Relaxed crystal structures

Zn3O2Te (I4/mmm), relaxed in r2SCAN+rVV10:
{"group": "I4/mmm", "cell": {"a": 3.943, "c": 11.072}, "sites": [["Zn", "2a", 0, 0, 0], ["Zn", "4d", 0, 0.5, 0.25], ["O", "4e", 0, 0, 0.1918], ["Te", "2b", 0, 0, 0.5]]}

Zn3O2Te (Cmc21), relaxed in r2SCAN+rVV10:
{"group": "Cmc2_1", "cell": {"a": 10.806, "b": 6.07, "c": 5.727}, "sites": [["Zn", "8b", 0.2056, 0.1328, 0.635], ["Zn", "4a", 0, 0.2448, 0.2547], ["O", "8b", 0.18, 0.1576, 0.2911], ["Te", "4a", 0, 0.6898, 0.2968]]}

Zn3O2Te (Cc), relaxed in r2SCAN+rVV10:
{"group": "Cc", "cell": {"a": 6.101, "b": 10.753, "c": 6.084, "beta": 108.28}, "sites": [["Zn", "4a", 0.45, 0.0756, 0.15], ["Zn", "4a", 0.3347, 0.3692, 0.0781], ["Zn", "4a", 0.3479, 0.788, 0.1419], ["O", "4a", 0.0067, 0.4173, 0.0007], ["O", "4a", 0.0058, 0.7323, -0.0031], ["Te", "4a", 0.0039, 0.09, 0.0103]]}

Zn3O2Te (P1), relaxed in r2SCAN+rVV10:
{"group": "P1", "cell": {"a": 6.335, "b": 5.646, "c": 34.639, "alpha": 90.93, "beta": 91.84, "gamma": 89.87}, "sites": [["O", "1a", 0.98, 0, 0], ["O", "1a", 0.481, -0.0451, -0.0011], ["O", "1a", 0.2467, 0.4874, -0.0005], ["O", "1a", 0.708, 0.4992, 0.0022], ["Zn", "1a", -0.0206, 0.3455, 0.0151], ["Zn", "1a", 0.4812, 0.2793, 0.019], ["Zn", "1a", 0.2269, 0.8183, 0.0201], ["Zn", "1a", 0.7412, 0.8275, 0.0218], ["O", "1a", -0.0087, 0.3258, 0.073], ["O", "1a", 0.4916, 0.3144, 0.0759], ["O", "1a", 0.2397, 0.823, 0.0765], ["O", "1a", 0.7465, 0.8249, 0.0778], ["Zn", "1a", -0.0027, 0.0064, 0.0947], ["Zn", "1a", 0.4946, -0.009, 0.0954], ["Zn", "1a", 0.2444, 0.4923, 0.0933], ["Zn", "1a", 0.7446, 0.492, 0.0934], ["O", "1a", 0.0057, 0.0049, 0.1514], ["O", "1a", 0.5054, 0.0009, 0.1519], ["O", "1a", 0.2543, 0.5009, 0.1503], ["O", "1a", 0.7549, 0.5014, 0.1506], ["Zn", "1a", 0.0086, 0.335, 0.1699], ["Zn", "1a", 0.5081, 0.333, 0.1693], ["Zn", "1a", 0.2579, 0.8302, 0.1693], ["Zn", "1a", 0.7602, 0.8312, 0.1696], ["O", "1a", 0.0187, 0.3386, 0.2267], ["O", "1a", 0.5173, 0.3359, 0.2262], ["O", "1a", 0.2697, 0.8353, 0.2261], ["O", "1a", 0.7692, 0.8372, 0.2267], ["Zn", "1a", 0.0243, 0.0102, 0.2444], ["Zn", "1a", 0.5203, 0.01, 0.245], ["Zn", "1a", 0.2726, 0.5111, 0.2453], ["Zn", "1a", 0.7692, 0.5092, 0.2448], ["O", "1a", 0.0388, 0.0178, 0.3012], ["O", "1a", 0.5288, 0.0161, 0.3021], ["O", "1a", 0.2829, 0.519, 0.302], ["O", "1a", 0.7758, 0.5152, 0.3017], ["Zn", "1a", 0.0341, 0.3492, 0.3192], ["Zn", "1a", 0.5312, 0.3447, 0.3213], ["Zn", "1a", 0.2857, 0.8448, 0.3224], ["Zn", "1a", 0.7888, 0.8501, 0.3179], ["O", "1a", 0.0381, 0.364, 0.3755], ["O", "1a", 0.5411, 0.3419, 0.379], ["O", "1a", 0.2977, 0.8436, 0.3799], ["O", "1a", 0.8094, 0.861, 0.3744], ["Zn", "1a", 0.0515, 0.0344, 0.3965], ["Zn", "1a", 0.5588, 0.015, 0.3965], ["Zn", "1a", 0.2971, 0.517, 0.4012], ["Zn", "1a", 0.7909, 0.5342, 0.3924], ["Te", "1a", 0.1634, 0.2564, 0.4617], ["Te", "1a", 0.6431, 0.7521, 0.4604], ["Zn", "1a", 0.4143, 0.012, 0.5071], ["Zn", "1a", 0.9145, 0.5164, 0.5042], ["Te", "1a", 0.676, 0.2685, 0.5502], ["Te", "1a", 0.1708, 0.7638, 0.5508], ["Zn", "1a", 0.9302, 0.0207, 0.5952], ["Zn", "1a", 0.4312, 0.5189, 0.595], ["Te", "1a", 0.1889, 0.2742, 0.6402], ["Te", "1a", 0.6879, 0.7752, 0.6402], ["Zn", "1a", 0.4466, 0.0298, 0.6849], ["Zn", "1a", 0.9458, 0.5283, 0.6847], ["Te", "1a", 0.7037, 0.2845, 0.7301], ["Te", "1a", 0.2045, 0.7827, 0.7297], ["Zn", "1a", 0.9618, 0.0355, 0.7742], ["Zn", "1a", 0.4621, 0.5409, 0.7749], ["Te", "1a", 0.2186, 0.2911, 0.8192], ["Te", "1a", 0.7222, 0.793, 0.82], ["Zn", "1a", 0.4836, 0.0572, 0.8638], ["Zn", "1a", 0.9732, 0.5345, 0.8646], ["Te", "1a", 0.7178, 0.3213, 0.9115], ["Te", "1a", 0.2428, 0.7959, 0.9076], ["Zn", "1a", 0.9749, 0.0365, 0.9453], ["Zn", "1a", 0.4767, 0.6168, 0.9643]]}

Zn3O2Te (Pm), relaxed in r2SCAN+rVV10:
{"group": "Pm", "cell": {"a": 4.388, "b": 48.969, "c": 6.418, "beta": 90.11}, "sites": [["Zn", "1a", 0, 0, 0], ["Zn", "1a", 0.0001, 0, 0.4994], ["O", "1a", 0.2566, 0, 0.25], ["O", "1a", 0.2553, 0, 0.75], ["Zn", "2c", 0.4991, 0.0336, 0.2496], ["Zn", "2c", 0.5005, 0.0334, 0.7498], ["O", "2c", 0.7558, 0.0335, 0.0004], ["O", "2c", 0.7556, 0.0334, 0.4997], ["Zn", "2c", -0.0001, 0.0669, 0.0001], ["Zn", "2c", 0.0005, 0.0668, 0.4993], ["O", "2c", 0.257, 0.0673, 0.2499], ["O", "2c", 0.2552, 0.0668, 0.7501], ["Zn", "2c", 0.498, 0.1011, 0.2495], ["Zn", "2c", 0.501, 0.1001, 0.7499], ["O", "2c", 0.7558, 0.1004, 0.0008], ["O", "2c", 0.755, 0.1002, 0.4992], ["Zn", "2c", 0.0032, 0.1337, 0.0007], ["Zn", "2c", 0.0001, 0.1334, 0.4986], ["O", "2c", 0.2593, 0.1351, 0.2507], ["O", "2c", 0.2547, 0.1334, 0.7493], ["Zn", "2c", 0.4963, 0.1696, 0.2457], ["Zn", "2c", 0.5045, 0.1669, 0.7542], ["O", "2c", 0.7585, 0.1671, 0.0039], ["O", "2c", 0.7482, 0.1669, 0.4968], ["Zn", "2c", -0.0005, 0.2005, -0.0147], ["Zn", "2c", 0.044, 0.1956, 0.5095], ["O", "2c", 0.2405, 0.2033, 0.2536], ["O", "2c", 0.2632, 0.1994, 0.7525], ["Te", "2c", 0.7712, 0.2487, 0.0092], ["Zn", "2c", 0.2824, 0.2442, 0.231], ["Te", "2c", 0.2823, 0.285, 0.5036], ["Zn", "2c", 0.7837, 0.2884, 0.7351], ["Te", "2c", 0.7795, 0.3298, 0.0009], ["Zn", "2c", 0.2795, 0.3279, 0.2437], ["Te", "2c", 0.2796, 0.3711, 0.4993], ["Zn", "2c", 0.7799, 0.3723, 0.7428], ["Te", "2c", 0.7796, 0.4148, 0], ["Zn", "2c", 0.28, 0.4141, 0.2436], ["Te", "2c", 0.2796, 0.4571, 0.4994], ["Zn", "2c", 0.78, 0.4574, 0.7429], ["Te", "1b", 0.7796, 0.5, -0.0002], ["Zn", "1b", 0.28, 0.5, 0.2434]]}

Zn3O2Te (P1), relaxed in r2SCAN+rVV10:
{"group": "P1", "cell": {"a": 6.356, "b": 5.699, "c": 33.996, "alpha": 88.95, "beta": 89.94, "gamma": 89.3}, "sites": [["Te", "1a", 0, 0, 0.9666], ["O", "1a", 0.5088, -0.0073, 0.0027], ["O", "1a", 0.2671, 0.4761, 0.99], ["O", "1a", 0.7334, 0.5241, 0.9922], ["Zn", "1a", -0.0071, 0.3644, 0.011], ["Zn", "1a", 0.5141, 0.3151, 0.0132], ["Zn", "1a", 0.2749, 0.7985, 0.0107], ["Zn", "1a", 0.7483, 0.8251, 0.0201], ["O", "1a", 0.004, 0.3223, 0.0685], ["O", "1a", 0.5073, 0.3221, 0.0719], ["O", "1a", 0.2531, 0.8115, 0.0696], ["O", "1a", 0.7609, 0.8152, 0.0761], ["Zn", "1a", 0.0126, -0.0055, 0.0892], ["Zn", "1a", 0.4973, -0.0106, 0.0886], ["Zn", "1a", 0.2527, 0.487, 0.0896], ["Zn", "1a", 0.7552, 0.4808, 0.0917], ["O", "1a", 0.0059, -0.0126, 0.1472], ["O", "1a", 0.5014, -0.0156, 0.1471], ["O", "1a", 0.2525, 0.4832, 0.1473], ["O", "1a", 0.7537, 0.4818, 0.149], ["Zn", "1a", 0.0068, 0.3096, 0.1669], ["Zn", "1a", 0.5033, 0.308, 0.1664], ["Zn", "1a", 0.2553, 0.8085, 0.1658], ["Zn", "1a", 0.7557, 0.8125, 0.1651], ["O", "1a", 0.0063, 0.3034, 0.2244], ["O", "1a", 0.505, 0.3017, 0.2244], ["O", "1a", 0.2548, 0.8003, 0.2236], ["O", "1a", 0.7565, 0.802, 0.2233], ["Zn", "1a", 0.0039, -0.0269, 0.2419], ["Zn", "1a", 0.5033, -0.0302, 0.2418], ["Zn", "1a", 0.2535, 0.473, 0.2431], ["Zn", "1a", 0.7538, 0.4733, 0.2425], ["O", "1a", 0.0038, -0.0258, 0.2996], ["O", "1a", 0.5012, -0.0393, 0.2996], ["O", "1a", 0.2524, 0.4681, 0.301], ["O", "1a", 0.7536, 0.4666, 0.3007], ["Zn", "1a", 0.0056, 0.2937, 0.3202], ["Zn", "1a", 0.5042, 0.2866, 0.3174], ["Zn", "1a", 0.2496, 0.7952, 0.3192], ["Zn", "1a", 0.7588, 0.7965, 0.3177], ["O", "1a", 0.0057, 0.2974, 0.3789], ["O", "1a", 0.5061, 0.2611, 0.3752], ["O", "1a", 0.2404, 0.7903, 0.3769], ["O", "1a", 0.7683, 0.7918, 0.3753], ["Zn", "1a", -0.0001, -0.0347, 0.4008], ["Zn", "1a", 0.504, -0.0668, 0.3936], ["Zn", "1a", 0.2608, 0.4525, 0.396], ["Zn", "1a", 0.7449, 0.4597, 0.392], ["O", "1a", -0.006, 0.0368, 0.4567], ["Te", "1a", 0.5024, 0.5824, 0.4549], ["Zn", "1a", 0.189, 0.8709, 0.4898], ["Zn", "1a", 0.8028, 0.2341, 0.4848], ["Te", "1a", 0.4952, 0.0593, 0.5312], ["Te", "1a", -0.0078, 0.5428, 0.5308], ["Zn", "1a", 0.7322, 0.7818, 0.5756], ["Zn", "1a", 0.2527, 0.3106, 0.5773], ["Te", "1a", -0.0067, 0.0378, 0.6192], ["Te", "1a", 0.494, 0.5429, 0.6242], ["Zn", "1a", 0.2381, 0.7957, 0.6674], ["Zn", "1a", 0.7485, 0.2751, 0.6668], ["Te", "1a", 0.4935, 0.0314, 0.7132], ["Te", "1a", -0.0072, 0.5296, 0.7116], ["Zn", "1a", 0.7392, 0.7638, 0.7579], ["Zn", "1a", 0.2466, 0.2874, 0.7579], ["Te", "1a", -0.0064, 0.0201, 0.8005], ["Te", "1a", 0.4924, 0.5206, 0.8057], ["Zn", "1a", 0.2434, 0.792, 0.8487], ["Zn", "1a", 0.7421, 0.2386, 0.8482], ["Te", "1a", 0.4942, 0.0103, 0.8983], ["Te", "1a", -0.0106, 0.5123, 0.8889], ["Zn", "1a", 0.2607, 0.325, 0.9382], ["Zn", "1a", 0.7267, 0.6923, 0.9403]]}

Zn3O2Te (P1), relaxed in r2SCAN+rVV10:
{"group": "P1", "cell": {"a": 4.418, "b": 4.442, "c": 69.255, "alpha": 90.92, "beta": 90.9, "gamma": 90.59}, "sites": [["O", "1a", 0.25, 0.25, 0], ["O", "1a", 0.7792, 0.7618, 0], ["Zn", "1a", 0.5183, 0.0095, 0.0152], ["Zn", "1a", 0.0183, 0.5099, 0.016], ["O", "1a", 0.2765, 0.7644, 0.0333], ["O", "1a", 0.7691, 0.2638, 0.0333], ["Zn", "1a", 0.0268, 0.0182, 0.0496], ["Zn", "1a", 0.5269, 0.5182, 0.0499], ["O", "1a", 0.2801, 0.272, 0.0672], ["O", "1a", 0.7824, 0.7732, 0.0672], ["Zn", "1a", 0.5353, 0.0268, 0.0837], ["Zn", "1a", 0.0353, 0.5268, 0.0838], ["O", "1a", 0.2899, 0.7812, 0.1011], ["O", "1a", 0.7894, 0.2811, 0.1011], ["Zn", "1a", 0.0438, 0.0354, 0.1177], ["Zn", "1a", 0.5438, 0.5354, 0.1178], ["O", "1a", 0.298, 0.2897, 0.1351], ["O", "1a", 0.7982, 0.7898, 0.1351], ["Zn", "1a", 0.5523, 0.044, 0.1517], ["Zn", "1a", 0.0523, 0.544, 0.1517], ["O", "1a", 0.3066, 0.7984, 0.1691], ["O", "1a", 0.8065, 0.2984, 0.1691], ["Zn", "1a", 0.0607, 0.0526, 0.1857], ["Zn", "1a", 0.5607, 0.5526, 0.1857], ["O", "1a", 0.315, 0.307, 0.203], ["O", "1a", 0.815, 0.807, 0.203], ["Zn", "1a", 0.5691, 0.0612, 0.2197], ["Zn", "1a", 0.0691, 0.5612, 0.2197], ["O", "1a", 0.3234, 0.8156, 0.237], ["O", "1a", 0.8234, 0.3156, 0.237], ["Zn", "1a", 0.0776, 0.0697, 0.2536], ["Zn", "1a", 0.5776, 0.5698, 0.2536], ["O", "1a", 0.3319, 0.3242, 0.271], ["O", "1a", 0.8319, 0.8242, 0.271], ["Zn", "1a", 0.586, 0.0785, 0.2876], ["Zn", "1a", 0.0859, 0.5783, 0.2876], ["O", "1a", 0.3403, 0.8328, 0.3049], ["O", "1a", 0.8403, 0.3328, 0.305], ["Zn", "1a", 0.0943, 0.0866, 0.3216], ["Zn", "1a", 0.5945, 0.5874, 0.3216], ["O", "1a", 0.3487, 0.3414, 0.3389], ["O", "1a", 0.8487, 0.8414, 0.339], ["Zn", "1a", 0.6037, 0.0975, 0.3555], ["Zn", "1a", 0.102, 0.5937, 0.3555], ["O", "1a", 0.3571, 0.85, 0.3728], ["O", "1a", 0.8572, 0.3501, 0.3731], ["Zn", "1a", 0.1107, 0.0983, 0.3895], ["Zn", "1a", 0.6118, 0.6102, 0.3895], ["O", "1a", 0.3654, 0.3585, 0.4065], ["O", "1a", 0.8657, 0.8589, 0.4076], ["Zn", "1a", 0.6513, 0.1565, 0.4235], ["Zn", "1a", 1.0876, 0.5688, 0.4235], ["Te", "1a", 0.377, 0.8692, 0.4514], ["Zn", "1a", 0.8826, 0.8763, 0.4731], ["Te", "1a", 0.8874, 0.3814, 0.494], ["Zn", "1a", 0.3927, 0.3865, 0.5154], ["Te", "1a", 0.3978, 0.8918, 0.5363], ["Zn", "1a", 0.9031, 0.8972, 0.5577], ["Te", "1a", 0.9082, 0.4025, 0.5787], ["Zn", "1a", 0.4135, 0.4079, 0.6001], ["Te", "1a", 0.4187, 0.9132, 0.6211], ["Zn", "1a", 0.924, 0.9185, 0.6425], ["Te", "1a", 0.9292, 0.4238, 0.6634], ["Zn", "1a", 0.4345, 0.4292, 0.6848], ["Te", "1a", 0.4397, 0.9344, 0.7058], ["Zn", "1a", 0.9451, 0.9397, 0.7272], ["Te", "1a", 0.9503, 0.445, 0.7482], ["Zn", "1a", 0.4557, 0.4503, 0.7696], ["Te", "1a", 0.461, 0.9556, 0.7905], ["Zn", "1a", 0.9663, 0.9609, 0.8119], ["Te", "1a", 0.9717, 0.4662, 0.8329], ["Zn", "1a", 0.477, 0.4715, 0.8543], ["Te", "1a", 0.4825, 0.9768, 0.8753], ["Zn", "1a", 0.988, 0.9822, 0.8967], ["Te", "1a", 0.9931, 0.4874, 0.9175], ["Zn", "1a", 0.4983, 0.4924, 0.9392], ["Te", "1a", 0.5043, 0.9975, 0.9595], ["Zn", "1a", 0.0105, 0.0019, 0.9834]]}

Zn3O2Te (P1), no spin, relaxed in r2SCAN+rVV10:
{"group": "P1", "cell": {"a": 6.361, "b": 5.605, "c": 34.627, "alpha": 92.18, "beta": 90.12, "gamma": 89.89}, "sites": [["O", "1a", 0.99, 0.02, 0], ["O", "1a", 0.5048, 0.9647, -0.0084], ["O", "1a", 0.2815, 0.5169, -0.0044], ["O", "1a", 0.7827, 0.4661, -0.0034], ["Zn", "1a", 0.0452, 0.355, 0.0198], ["Zn", "1a", 0.5183, 0.3097, 0.0109], ["Zn", "1a", 0.2413, 0.8526, 0.0173], ["Zn", "1a", 0.7563, 0.806, 0.0128], ["O", "1a", 0.0212, 0.3415, 0.0752], ["O", "1a", 0.5142, 0.3315, 0.0691], ["O", "1a", 0.2589, 0.8404, 0.0731], ["O", "1a", 0.7592, 0.8317, 0.0706], ["Zn", "1a", 0.0035, 0.0092, 0.0909], ["Zn", "1a", 0.5142, 0.0118, 0.09], ["Zn", "1a", 0.2765, 0.5133, 0.0914], ["Zn", "1a", 0.7601, 0.508, 0.0899], ["O", "1a", 0.011, 0.0245, 0.1478], ["O", "1a", 0.5145, 0.0257, 0.1469], ["O", "1a", 0.2677, 0.5257, 0.1479], ["O", "1a", 0.7624, 0.525, 0.147], ["Zn", "1a", 0.0149, 0.3615, 0.1654], ["Zn", "1a", 0.5163, 0.358, 0.1666], ["Zn", "1a", 0.2644, 0.8619, 0.1657], ["Zn", "1a", 0.7621, 0.8584, 0.1665], ["O", "1a", 0.0154, 0.3743, 0.2225], ["O", "1a", 0.5146, 0.3705, 0.2232], ["O", "1a", 0.2666, 0.8723, 0.2225], ["O", "1a", 0.7645, 0.873, 0.2234], ["Zn", "1a", 0.0175, 0.0474, 0.2409], ["Zn", "1a", 0.5132, 0.0458, 0.2424], ["Zn", "1a", 0.2654, 0.548, 0.2416], ["Zn", "1a", 0.7644, 0.5451, 0.2415], ["O", "1a", 0.0232, 0.0615, 0.2977], ["O", "1a", 0.5129, 0.0597, 0.2992], ["O", "1a", 0.2667, 0.5629, 0.2985], ["O", "1a", 0.7606, 0.5588, 0.2984], ["Zn", "1a", 0.0158, 0.3969, 0.3161], ["Zn", "1a", 0.5121, 0.3938, 0.3181], ["Zn", "1a", 0.2658, 0.8928, 0.3194], ["Zn", "1a", 0.771, 0.8978, 0.3148], ["O", "1a", 0.0103, 0.42, 0.3723], ["O", "1a", 0.5126, 0.3992, 0.3757], ["O", "1a", 0.2695, 0.9005, 0.3768], ["O", "1a", 0.7825, 0.9173, 0.3713], ["Zn", "1a", 0.0205, 0.0922, 0.3937], ["Zn", "1a", 0.5281, 0.0728, 0.3935], ["Zn", "1a", 0.265, 0.5754, 0.3982], ["Zn", "1a", 0.7606, 0.5912, 0.3896], ["Te", "1a", 0.1239, 0.3253, 0.4588], ["Te", "1a", 0.6045, 0.8198, 0.4575], ["Zn", "1a", 0.3689, 0.0878, 0.5041], ["Zn", "1a", 0.87, 0.5929, 0.5016], ["Te", "1a", 0.6232, 0.3504, 0.5474], ["Te", "1a", 0.1182, 0.8466, 0.5481], ["Zn", "1a", 0.8696, 0.1094, 0.5927], ["Zn", "1a", 0.3713, 0.6067, 0.5924], ["Te", "1a", 0.1214, 0.3688, 0.6377], ["Te", "1a", 0.6204, 0.869, 0.6377], ["Zn", "1a", 0.3709, 0.1291, 0.6826], ["Zn", "1a", 0.8721, 0.6301, 0.6825], ["Te", "1a", 0.622, 0.3899, 0.7275], ["Te", "1a", 0.122, 0.8905, 0.7278], ["Zn", "1a", 0.871, 0.1504, 0.7726], ["Zn", "1a", 0.374, 0.651, 0.7725], ["Te", "1a", 0.1219, 0.4131, 0.8172], ["Te", "1a", 0.6243, 0.9095, 0.818], ["Zn", "1a", 0.3686, 0.1697, 0.8616], ["Zn", "1a", 0.8786, 0.6737, 0.8631], ["Te", "1a", 0.6231, 0.427, 0.9066], ["Te", "1a", 0.1243, -0.0611, 0.9084], ["Zn", "1a", 0.8661, 0.1983, 0.9551], ["Zn", "1a", 0.3953, 0.7081, 0.9511]]}

Zn3O2Te (P21), relaxed in r2SCAN+rVV10:
{"group": "P2_1", "cell": {"a": 6.427, "b": 11.208, "c": 10.724, "beta": 90.55}, "sites": [["Zn", "2a", 0.0123, 0, 0.3173], ["Zn", "2a", 0.0311, 0.938, 0.9922], ["Zn", "2a", 0.048, 0.5781, 0.3978], ["Zn", "2a", 0.2094, 0.6701, 0.8755], ["Zn", "2a", 0.2397, 0.638, 0.126], ["Zn", "2a", 0.2523, 0.3437, 0.5072], ["Zn", "2a", 0.257, 0.8429, 0.519], ["Zn", "2a", 0.2706, 0.1878, 0.9755], ["Zn", "2a", 0.3566, 0.3816, 0.1828], ["Zn", "2a", 0.4232, 0.4609, 0.904], ["Zn", "2a", 0.4255, 0.5807, 0.6259], ["Zn", "2a", 0.4748, 0.5803, 0.3774], ["O", "2a", 0.0036, 0.942, 0.4886], ["O", "2a", 0.0044, 0.6125, 0.0022], ["O", "2a", 0.2474, 0.3626, 0.0129], ["O", "2a", 0.2518, 0.5269, 0.2627], ["O", "2a", 0.2514, 0.5321, 0.7637], ["O", "2a", 0.2698, 0.6716, 0.4915], ["O", "2a", 0.456, 0.6166, 0.9941], ["O", "2a", 0.4966, 0.4478, 0.5028], ["Te", "2a", 0.2353, 0.2071, 0.7071], ["Te", "2a", 0.2398, 0.8768, 0.7878], ["Te", "2a", 0.242, 0.1962, 0.3174], ["Te", "2a", 0.2512, 0.8631, 0.1823]]}
